Relaxed structures from a DFT study of N,N'-dimethylacetamidine adsorbed on bare Cu(111)

They can include metastable forms and reference structures, such as a clean host or a free molecule. Learned potentials proposed many of the starting structures, and made any amorphous part.

A slab (C4Cu64H10N2), relaxed in r2SCAN+rVV10 with the first 32 atoms held:
80
Lattice="10.07 0 0 -5.035 8.7209 0 0 0 27" pbc="T T F"
Cu 0 1.454 5
Cu 2.518 1.454 5
Cu 5.035 1.454 5
Cu 7.553 1.454 5
Cu -1.259 3.634 5
Cu 1.259 3.634 5
Cu 3.776 3.634 5
Cu 6.294 3.634 5
Cu -2.518 5.814 5
Cu 0 5.814 5
Cu 2.518 5.814 5
Cu 5.035 5.814 5
Cu -3.776 7.994 5
Cu -1.259 7.994 5
Cu 1.259 7.994 5
Cu 3.776 7.994 5
Cu 1.259 0.727 7.056
Cu 3.776 0.727 7.056
Cu 6.294 0.727 7.056
Cu 8.811 0.727 7.056
Cu 0 2.907 7.056
Cu 2.518 2.907 7.056
Cu 5.035 2.907 7.056
Cu 7.553 2.907 7.056
Cu -1.259 5.087 7.056
Cu 1.259 5.087 7.056
Cu 3.776 5.087 7.056
Cu 6.294 5.087 7.056
Cu -2.518 7.267 7.056
Cu 0 7.267 7.056
Cu 2.518 7.267 7.056
Cu 5.035 7.267 7.056
Cu 2.478 0.019 9.086
Cu 4.997 0.02 9.087
Cu 7.521 0.02 9.086
Cu 10.036 0.018 9.09
Cu 1.222 2.2 9.088
Cu 3.737 2.202 9.091
Cu 6.257 2.204 9.095
Cu 8.78 2.201 9.086
Cu -0.038 4.406 9.135
Cu 2.484 4.381 9.088
Cu 4.999 4.383 9.097
Cu 7.513 4.386 9.095
Cu -1.274 6.547 9.142
Cu 1.203 6.548 9.133
Cu 3.74 6.561 9.093
Cu 6.26 6.563 9.095
Cu -0.045 1.472 11.117
Cu 2.473 1.477 11.133
Cu 4.984 1.491 11.119
Cu 7.51 1.485 11.12
Cu -1.326 3.642 11.095
Cu 1.235 3.638 11.092
Cu 3.737 3.657 11.132
Cu 6.241 3.659 11.136
Cu -2.584 5.837 11.128
Cu 2.497 5.832 11.111
Cu 4.99 5.84 11.138
Cu -3.824 8.021 11.129
Cu -1.319 8.044 11.105
Cu 1.228 8.048 11.084
Cu 3.738 8.02 11.122
Cu -0.05 5.852 11.368
H 0.136 8.12 13.095
N 0.219 5.679 13.383
H -0.84 3.888 13.461
H 0.897 3.68 13.684
N 0.794 7.855 13.83
C 0.046 4.335 13.922
H 6.291 1.13 13.972
C 0.85 6.545 14.131
H 7.663 0.076 14.294
C 6.587 0.197 14.452
H -0.11 4.336 15.005
H 1.987 5.131 15.274
C 1.666 6.167 15.331
H 2.549 6.8 15.395
H 6.379 0.272 15.522
H 1.093 6.306 16.252

A slab (C4Cu64H10N2), relaxed in r2SCAN+rVV10 with the first 32 atoms held:
80
Lattice="10.07 0 0 -5.035 8.7209 0 0 0 27" pbc="T T F"
Cu 0 1.454 5
Cu 2.518 1.454 5
Cu 5.035 1.454 5
Cu 7.553 1.454 5
Cu -1.259 3.634 5
Cu 1.259 3.634 5
Cu 3.776 3.634 5
Cu 6.294 3.634 5
Cu -2.518 5.814 5
Cu 0 5.814 5
Cu 2.518 5.814 5
Cu 5.035 5.814 5
Cu -3.776 7.994 5
Cu -1.259 7.994 5
Cu 1.259 7.994 5
Cu 3.776 7.994 5
Cu 1.259 0.727 7.056
Cu 3.776 0.727 7.056
Cu 6.294 0.727 7.056
Cu 8.811 0.727 7.056
Cu 0 2.907 7.056
Cu 2.518 2.907 7.056
Cu 5.035 2.907 7.056
Cu 7.553 2.907 7.056
Cu -1.259 5.087 7.056
Cu 1.259 5.087 7.056
Cu 3.776 5.087 7.056
Cu 6.294 5.087 7.056
Cu -2.518 7.267 7.056
Cu 0 7.267 7.056
Cu 2.518 7.267 7.056
Cu 5.035 7.267 7.056
Cu 2.476 0.022 9.088
Cu 5.004 0.019 9.086
Cu 7.52 0.015 9.083
Cu 10.028 0.017 9.08
Cu 1.222 2.2 9.087
Cu 3.739 2.204 9.097
Cu 6.258 2.203 9.085
Cu 8.773 2.216 9.11
Cu -0.048 4.372 9.109
Cu 2.482 4.385 9.088
Cu 4.994 4.386 9.088
Cu 6.276 6.546 9.137
Cu -1.315 6.551 9.12
Cu 1.227 6.562 9.082
Cu 3.743 6.562 9.093
Cu 7.53 4.395 9.159
Cu -0.033 1.46 11.111
Cu 2.469 1.488 11.131
Cu 4.984 1.48 11.125
Cu 7.495 1.452 11.088
Cu 6.209 3.649 11.088
Cu 1.238 3.655 11.109
Cu 3.722 3.662 11.138
Cu 2.472 5.84 11.135
Cu 4.966 5.839 11.132
Cu -0.012 5.854 11.077
Cu -3.838 8.041 11.109
Cu 1.215 8.02 11.127
Cu 3.728 8.019 11.131
Cu -1.297 8.052 11.084
Cu -1.289 3.629 11.212
Cu -2.582 5.857 11.312
N -1.326 3.747 13.394
N -2.079 5.927 13.382
H 7.551 2.042 13.644
H -0.485 3.224 13.622
H 6.658 3.571 13.626
H -1.33 7.906 13.553
C -1.186 5.099 13.791
H -3.071 7.714 13.751
C 7.562 3.079 13.984
C -2.108 7.256 13.98
H 0.865 4.865 14.267
C -0.003 5.411 14.647
H 0.234 6.472 14.643
H 7.595 3.115 15.079
H -1.978 7.214 15.065
H -0.177 5.085 15.678

The free adsorbate (C4H10N2), relaxed in r2SCAN+rVV10:
16
C4H10N2
C -0.883 -2.257 -0.624
N -0.927 -0.838 -0.901
C -0.29 -0.026 -0.147
C 0.593 -0.376 1.019
N -0.451 1.326 -0.382
C 0.574 2.299 -0.065
H -1.452 -2.78 -1.392
H 0.135 -2.667 -0.638
H -1.331 -2.515 0.344
H 0.322 0.21 1.898
H 0.514 -1.431 1.265
H 1.639 -0.157 0.793
H -0.95 1.484 -1.245
H 1.514 2.141 -0.609
H 0.794 2.296 1.002
H 0.199 3.29 -0.316

A slab (C4Cu64H10N2), relaxed in rev-vdW-DF2 with the first 32 atoms held:
80
Lattice="10.204 0 0 -5.102 8.8369 0 0 0 27.3591" pbc="T T F"
Cu 0 1.473 5.066
Cu 2.551 1.473 5.066
Cu 5.102 1.473 5.066
Cu 7.653 1.473 5.066
Cu -1.276 3.682 5.066
Cu 1.276 3.682 5.066
Cu 3.826 3.682 5.066
Cu 6.378 3.682 5.066
Cu -2.551 5.891 5.066
Cu 0 5.891 5.066
Cu 2.551 5.891 5.066
Cu 5.102 5.891 5.066
Cu -3.826 8.1 5.066
Cu -1.276 8.1 5.066
Cu 1.276 8.1 5.066
Cu 3.826 8.1 5.066
Cu 1.276 0.737 7.15
Cu 3.826 0.737 7.15
Cu 6.378 0.737 7.15
Cu 8.928 0.737 7.15
Cu 0 2.946 7.15
Cu 2.551 2.946 7.15
Cu 5.102 2.946 7.15
Cu 7.653 2.946 7.15
Cu -1.276 5.155 7.15
Cu 1.276 5.155 7.15
Cu 3.826 5.155 7.15
Cu 6.378 5.155 7.15
Cu -2.551 7.364 7.15
Cu 0 7.364 7.15
Cu 2.552 7.364 7.15
Cu 5.102 7.364 7.15
Cu 2.514 0.017 9.205
Cu 5.066 0.019 9.201
Cu 7.627 0.019 9.2
Cu 10.173 0.016 9.21
Cu 1.242 2.227 9.206
Cu 3.79 2.23 9.21
Cu 6.344 2.231 9.212
Cu 8.9 2.228 9.203
Cu 2.522 4.439 9.207
Cu 5.069 4.439 9.215
Cu 7.617 4.443 9.211
Cu 3.793 6.647 9.212
Cu 6.347 6.648 9.214
Cu -0.035 4.465 9.255
Cu -1.286 6.631 9.264
Cu 1.22 6.63 9.253
Cu -1.337 3.686 11.234
Cu 1.257 3.687 11.237
Cu 1.252 8.149 11.217
Cu -0.039 1.49 11.265
Cu 2.511 1.495 11.282
Cu 5.058 1.505 11.267
Cu 7.615 1.498 11.269
Cu 3.792 3.703 11.281
Cu 6.331 3.704 11.284
Cu -2.611 5.912 11.275
Cu 2.532 5.909 11.263
Cu 5.061 5.915 11.285
Cu -3.868 8.125 11.277
Cu -1.328 8.148 11.251
Cu 3.791 8.124 11.274
Cu -0.044 5.931 11.557
H 0.124 8.192 13.227
H -0.871 3.916 13.57
N 0.134 5.753 13.598
H 0.846 3.775 13.999
C -0.056 4.404 14.128
N 0.65 7.95 14.08
H 6.264 1.111 14.161
C 0.673 6.64 14.404
H 7.557 0.036 14.724
C 6.467 0.195 14.732
H -0.341 4.405 15.193
H 1.868 5.313 15.601
C 1.325 6.26 15.707
H 6.126 0.349 15.768
H 2.028 7.03 16.041
H 0.569 6.129 16.497

A slab (C4Cu64H10N2), relaxed in vdW-DF2 with the first 32 atoms held:
80
Lattice="10.6168 0 0 -5.3084 9.1944 0 0 0 28.4661" pbc="T T F"
Cu 0 1.533 5.271
Cu 2.655 1.533 5.271
Cu 5.308 1.533 5.271
Cu 7.963 1.533 5.271
Cu -1.327 3.831 5.271
Cu 1.327 3.831 5.271
Cu 3.981 3.831 5.271
Cu 6.636 3.831 5.271
Cu -2.655 6.13 5.271
Cu 0 6.13 5.271
Cu 2.655 6.13 5.271
Cu 5.308 6.13 5.271
Cu -3.981 8.428 5.271
Cu -1.327 8.428 5.271
Cu 1.327 8.428 5.271
Cu 3.981 8.428 5.271
Cu 1.327 0.766 7.439
Cu 3.981 0.766 7.439
Cu 6.636 0.766 7.439
Cu 9.289 0.766 7.439
Cu 0 3.065 7.439
Cu 2.655 3.065 7.439
Cu 5.308 3.065 7.439
Cu 7.963 3.065 7.439
Cu -1.327 5.363 7.439
Cu 1.327 5.363 7.439
Cu 3.981 5.363 7.439
Cu 6.636 5.363 7.439
Cu -2.655 7.662 7.439
Cu 0 7.662 7.439
Cu 2.655 7.662 7.439
Cu 5.308 7.662 7.439
Cu 2.625 0.011 9.573
Cu 5.281 0.011 9.569
Cu 7.947 0.012 9.567
Cu 10.595 0.009 9.582
Cu 1.301 2.311 9.574
Cu 3.954 2.314 9.582
Cu 6.611 2.315 9.582
Cu 9.271 2.31 9.57
Cu -0.026 4.642 9.636
Cu 2.633 4.613 9.577
Cu 5.283 4.613 9.586
Cu 7.936 4.617 9.579
Cu -1.325 6.89 9.643
Cu 1.274 6.886 9.634
Cu 3.955 6.91 9.582
Cu 6.613 6.912 9.584
Cu -0.024 1.54 11.73
Cu 2.628 1.546 11.746
Cu 7.938 1.545 11.733
Cu 5.28 1.555 11.73
Cu -1.378 3.82 11.686
Cu 1.326 3.825 11.694
Cu 3.961 3.843 11.747
Cu 6.602 3.842 11.747
Cu -2.703 6.139 11.734
Cu 2.648 6.138 11.726
Cu -4.01 8.443 11.742
Cu 3.96 8.442 11.741
Cu -1.368 8.469 11.704
Cu 1.32 8.466 11.668
Cu 5.281 6.144 11.751
Cu -0.037 6.162 12.122
H 0.091 8.418 13.85
H -0.828 4.093 14.167
N 0.069 5.988 14.277
H 6.304 1.028 14.831
H 0.829 4.042 14.767
C -0.108 4.612 14.798
N 0.493 8.214 14.763
C 0.527 6.896 15.108
C 6.511 0.131 15.413
H 2.285 9.172 15.426
H -0.495 4.603 15.821
H 6.155 0.291 16.433
H 1.663 5.638 16.445
C 1.078 6.556 16.485
H 1.712 7.349 16.873
H 0.26 6.402 17.194

The free adsorbate (C4H10N2), relaxed in rev-vdW-DF2:
16
C4H10N2
C -1.733 1.325 -0.015
N -0.334 0.972 0.114
C -0.006 -0.265 -0.016
C -0.954 -1.396 -0.33
N 1.307 -0.633 0.175
C 2.336 0.369 0.363
H -1.844 2.411 0.107
H -2.155 1.06 -1.004
H -2.37 0.84 0.75
H -1.717 -1.482 0.459
H -1.488 -1.2 -1.271
H -0.441 -2.363 -0.414
H 1.588 -1.539 -0.177
H 2.098 0.986 1.239
H 2.416 1.049 -0.502
H 3.296 -0.135 0.525

The free adsorbate (C4H10N2), relaxed in vdW-DF2:
16
C4H10N2
C -1.76 1.341 -0.02
N -0.345 0.975 0.113
C -0.013 -0.263 -0.013
C -0.961 -1.414 -0.332
N 1.309 -0.637 0.195
C 2.36 0.373 0.37
H -1.855 2.419 0.105
H -2.174 1.082 -1.004
H -2.391 0.861 0.74
H -1.713 -1.509 0.455
H -1.493 -1.223 -1.267
H -0.438 -2.366 -0.416
H 1.593 -1.522 -0.194
H 2.138 0.985 1.243
H 2.435 1.041 -0.494
H 3.308 -0.142 0.519
